Relaxed surfaces of ZrZn2 (Fd-3m)

Miller indices refer to the conventional cell with roughly a = 7.3 Å. A slab's termination, or an adsorbate's site, needn't be the most stable one. Unless it was free, the lattice is the bulk crystal's, which may come from another functional.

A (311) slab (40 Zn and 20 Zr atoms, net moment 20.6 μB), relaxed in r2SCAN:
60
Lattice="5.1998 0 0 0 17.2458 0 0 0 26.086" pbc="T T F"
Zn 3.9 3.541 7.791
Zr 1.3 7.434 8.48
Zr 3.9 16.033 8.471
Zn 2.601 1.564 8.623
Zn 5.199 1.564 8.623
Zn 3.9 5.865 8.579
Zn 1.3 14.411 8.592
Zn 0.022 10.235 8.682
Zn 2.578 10.235 8.682
Zr 1.3 4.326 8.936
Zr 3.9 12.987 8.953
Zn 3.9 8.21 9.613
Zn 1.3 16.847 9.642
Zr 1.3 12.178 10.536
Zr 3.9 3.55 10.64
Zn 1.3 1.967 10.837
Zn 2.603 6.263 10.833
Zn 5.197 6.263 10.833
Zn 3.9 10.607 10.848
Zn 0.008 14.901 10.837
Zn 2.592 14.901 10.837
Zr 3.9 0.352 11.048
Zr 1.3 8.985 11.06
Zn 1.3 4.307 11.966
Zn 3.9 12.948 11.953
Zr 3.9 8.238 12.74
Zr 1.3 16.846 12.774
Zn 0.004 2.334 13.049
Zn 2.596 2.334 13.049
Zn 1.3 6.663 13.043
Zn 0.004 10.992 13.037
Zn 2.596 10.992 13.037
Zn 3.9 15.286 13.043
Zr 3.9 5.088 13.346
Zr 1.3 13.726 13.312
Zn 3.9 0.378 14.133
Zn 1.3 9.019 14.121
Zr 1.3 4.341 15.026
Zr 3.9 12.974 15.038
Zn 3.9 2.72 15.238
Zn 1.3 11.359 15.249
Zn 0.008 15.671 15.249
Zn 2.592 15.671 15.249
Zn 2.603 7.063 15.253
Zn 5.197 7.063 15.253
Zr 3.9 9.776 15.446
Zr 1.3 1.148 15.55
Zn 1.3 13.725 16.444
Zn 3.9 5.116 16.473
Zr 3.9 0.34 17.133
Zr 1.3 9 17.15
Zn 0.022 3.091 17.404
Zn 2.578 3.091 17.404
Zn 3.9 7.461 17.507
Zn 2.601 11.762 17.463
Zn 5.199 11.762 17.463
Zn 1.3 16.161 17.494
Zr 1.3 5.892 17.606
Zr 3.9 14.539 17.615
Zn 3.9 9.785 18.295

A (110) slab (32 Zn and 16 Zr atoms, net moment 16.8 μB), relaxed in r2SCAN:
48
Lattice="7.3536 0 0 0 10.3996 0 0 0 25.3996" pbc="T T F"
Zn 5.648 3.894 7.642
Zn 1.705 6.505 7.642
Zn 3.677 5.2 8.742
Zn 3.678 2.594 8.822
Zr 0.893 3.909 8.849
Zr 6.46 6.491 8.849
Zn 3.676 7.806 8.822
Zn 3.677 0 8.922
Zr 6.393 1.316 8.894
Zr 0.96 9.084 8.894
Zn 1.787 1.318 9.964
Zn 5.567 9.082 9.964
Zn 5.504 3.922 10.193
Zn 1.849 6.477 10.193
Zn 0 0 11.388
Zr 4.641 1.307 11.404
Zn 0.012 2.601 11.405
Zr 2.756 3.906 11.383
Zn 0 5.2 11.429
Zr 4.597 6.494 11.383
Zn 7.342 7.799 11.405
Zr 2.713 9.093 11.404
Zn 1.857 1.301 12.642
Zn 5.496 9.098 12.642
Zn 5.534 3.898 12.757
Zn 1.82 6.501 12.757
Zn 3.677 0 13.971
Zr 6.433 1.294 14.016
Zn 3.689 2.599 13.995
Zr 0.964 3.893 13.996
Zn 3.677 5.2 14.012
Zr 6.39 6.506 13.996
Zn 3.665 7.8 13.995
Zr 0.921 9.106 14.016
Zn 1.828 1.277 15.207
Zn 5.526 9.122 15.207
Zn 5.464 3.882 15.435
Zn 1.89 6.518 15.435
Zr 2.716 3.884 16.506
Zn 0 5.2 16.478
Zr 4.637 6.515 16.506
Zr 4.57 1.291 16.55
Zn 0.001 2.606 16.578
Zn 7.352 7.794 16.578
Zr 2.784 9.108 16.55
Zn 0 0 16.658
Zn 1.971 1.306 17.757
Zn 5.382 9.094 17.757

A (211) slab (56 Zn and 28 Zr atoms, net moment 28.6 μB), relaxed in r2SCAN:
84
Lattice="5.1998 0 0 0 25.4737 0 0 0 25.5074" pbc="T T F"
Zn 0.004 2.154 7.635
Zn 2.596 2.154 7.635
Zn 3.9 6.253 8.226
Zn 3.9 18.976 8.242
Zn 1.3 0.008 8.313
Zr 1.3 4.831 8.321
Zr 1.3 7.871 8.376
Zr 1.3 17.619 8.389
Zr 1.3 20.611 8.404
Zn 1.3 12.701 8.513
Zn 0.002 10.596 8.993
Zn 2.598 10.596 8.993
Zn 0.013 23.354 9.027
Zn 2.586 23.354 9.027
Zn 1.3 14.92 9.604
Zr 3.9 0.502 9.743
Zr 3.9 3.702 9.735
Zn 3.9 8.484 9.659
Zn 3.9 21.223 9.669
Zr 3.9 13.251 9.775
Zr 3.9 16.454 9.81
Zn 1.3 2.155 9.855
Zn 2.61 6.361 10.518
Zn 5.189 6.361 10.518
Zn 2.613 19.105 10.538
Zn 5.186 19.105 10.538
Zr 1.3 8.988 11.178
Zn 3.9 10.619 11.24
Zr 1.3 21.725 11.214
Zr 1.3 24.979 11.235
Zn 1.3 4.26 11.297
Zr 1.3 12.249 11.284
Zn 1.3 16.968 11.271
Zn 3.9 23.351 11.262
Zn 2.612 2.14 12.045
Zn 5.187 2.14 12.045
Zn 0.005 14.853 11.987
Zn 2.595 14.853 11.987
Zr 3.9 7.943 12.739
Zr 3.9 17.504 12.746
Zr 3.9 4.793 12.768
Zn 1.3 6.368 12.754
Zn 3.9 12.74 12.753
Zn 1.3 19.105 12.754
Zr 3.9 20.706 12.761
Zn 3.9 25.47 12.754
Zn 2.612 10.597 13.462
Zn 5.187 10.597 13.462
Zn 0.005 23.357 13.521
Zn 2.595 23.357 13.521
Zr 1.3 0.488 14.223
Zn 1.3 8.477 14.211
Zn 3.9 14.86 14.245
Zn 1.3 21.243 14.237
Zn 3.9 2.118 14.267
Zr 1.3 3.749 14.329
Zr 1.3 13.232 14.272
Zr 1.3 16.485 14.293
Zn 2.61 6.376 14.99
Zn 5.189 6.376 14.99
Zn 2.613 19.106 14.97
Zn 5.186 19.106 14.97
Zn 1.3 10.582 15.653
Zr 3.9 21.757 15.697
Zr 3.9 24.959 15.733
Zn 3.9 4.252 15.849
Zr 3.9 9.035 15.773
Zr 3.9 12.235 15.764
Zn 3.9 16.988 15.838
Zn 1.3 23.291 15.903
Zn 0.002 2.141 16.514
Zn 2.598 2.141 16.514
Zn 0.013 14.857 16.481
Zn 2.586 14.857 16.481
Zn 1.3 0.036 16.994
Zr 1.3 4.865 17.131
Zr 1.3 17.6 17.103
Zr 1.3 20.592 17.119
Zr 1.3 7.906 17.187
Zn 1.3 12.729 17.195
Zn 3.9 6.484 17.281
Zn 3.9 19.234 17.265
Zn 0.004 10.583 17.872
Zn 2.596 10.583 17.872

A (331) slab (28 Zn and 14 Zr atoms, net moment 15.3 μB), relaxed in r2SCAN with the first 15 atoms held:
42
Lattice="5.1998 0 0 2.5999 11.3327 0 0 0 26.8093" pbc="T T F"
Zr 6.5 9.245 11.507
Zn 3.9 2.684 11.718
Zr 3.9 7.456 11.928
Zn 2.6 4.772 12.561
Zn 5.2 4.772 12.561
Zn 3.9 10.438 12.561
Zr 1.3 2.088 13.194
Zn 6.5 6.859 13.405
Zr 3.9 0.298 13.616
Zn 3.9 3.281 14.248
Zn 2.6 8.947 14.248
Zn 5.2 8.947 14.248
Zr 3.9 6.263 14.881
Zn 3.9 11.034 15.092
Zr 1.3 4.473 15.303
Zn 2.592 3.569 7.654
Zn 5.207 3.569 7.654
Zr 1.3 0.899 8.255
Zn 6.5 5.69 8.414
Zr 6.5 10.411 8.698
Zn 3.9 1.971 9.122
Zn 2.596 7.74 9.224
Zn 5.203 7.74 9.224
Zr 3.9 5.094 9.762
Zn 3.9 9.823 9.921
Zr 1.3 3.238 10.258
Zn 2.598 0.579 10.898
Zn 5.202 0.579 10.898
Zn 6.5 6.238 10.927
Zn 2.595 1.776 15.928
Zn 5.204 1.776 15.928
Zn 6.5 7.423 15.892
Zr 6.5 10.448 16.544
Zn 3.9 3.886 16.697
Zr 3.9 8.677 16.987
Zn 1.3 0.257 17.723
Zn 2.6 5.987 17.671
Zn 5.199 5.987 17.671
Zr 1.3 3.251 18.179
Zn 6.5 8.212 18.313
Zr 3.9 1.512 18.543
Zn 3.9 4.286 19.193

A (210) slab (28 Zn and 14 Zr atoms, net moment 14.8 μB), relaxed in r2SCAN with the first 16 atoms held:
42
Lattice="7.3536 0 0 -3.6768 8.2216 0 0 0 26.5103" pbc="T T F"
Zr 2.758 6.166 11.2
Zn 5.515 0.822 11.611
Zn 0 4.933 11.611
Zr 4.596 3.7 12.022
Zn 0 2.466 12.433
Zn -1.838 6.577 12.433
Zr 2.758 1.233 12.844
Zn 0 0 13.255
Zn 1.838 4.111 13.255
Zr 0.919 6.988 13.666
Zn 5.515 1.644 14.077
Zn 3.677 5.755 14.077
Zr -0.919 4.522 14.488
Zn 3.677 3.289 14.899
Zn -1.838 7.399 14.899
Zr 0.919 2.055 15.311
Zn -1.717 5.056 7.615
Zr -0.904 7.818 8.096
Zn 1.685 2.425 8.408
Zn 3.691 6.619 8.389
Zr 0.889 5.383 8.781
Zn 3.654 4.116 9.081
Zn 1.863 8.174 9.128
Zr -0.959 2.88 9.535
Zn 3.71 1.66 9.921
Zn -1.838 5.759 10.053
Zr 0.93 0.413 10.358
Zn 1.844 3.307 10.811
Zn 0 7.411 10.819
Zn 3.656 0.812 15.697
Zn 1.856 4.926 15.679
Zr 2.685 7.806 16.09
Zn 5.453 2.521 16.648
Zn -0.024 6.537 16.569
Zr 4.614 5.366 16.966
Zn 1.855 0.025 17.423
Zn 0.026 4.079 17.351
Zr 2.713 2.845 17.675
Zn -0.023 1.64 18.105
Zn 1.911 5.688 18.12
Zr 4.584 0.352 18.412
Zn 3.573 7.455 18.791
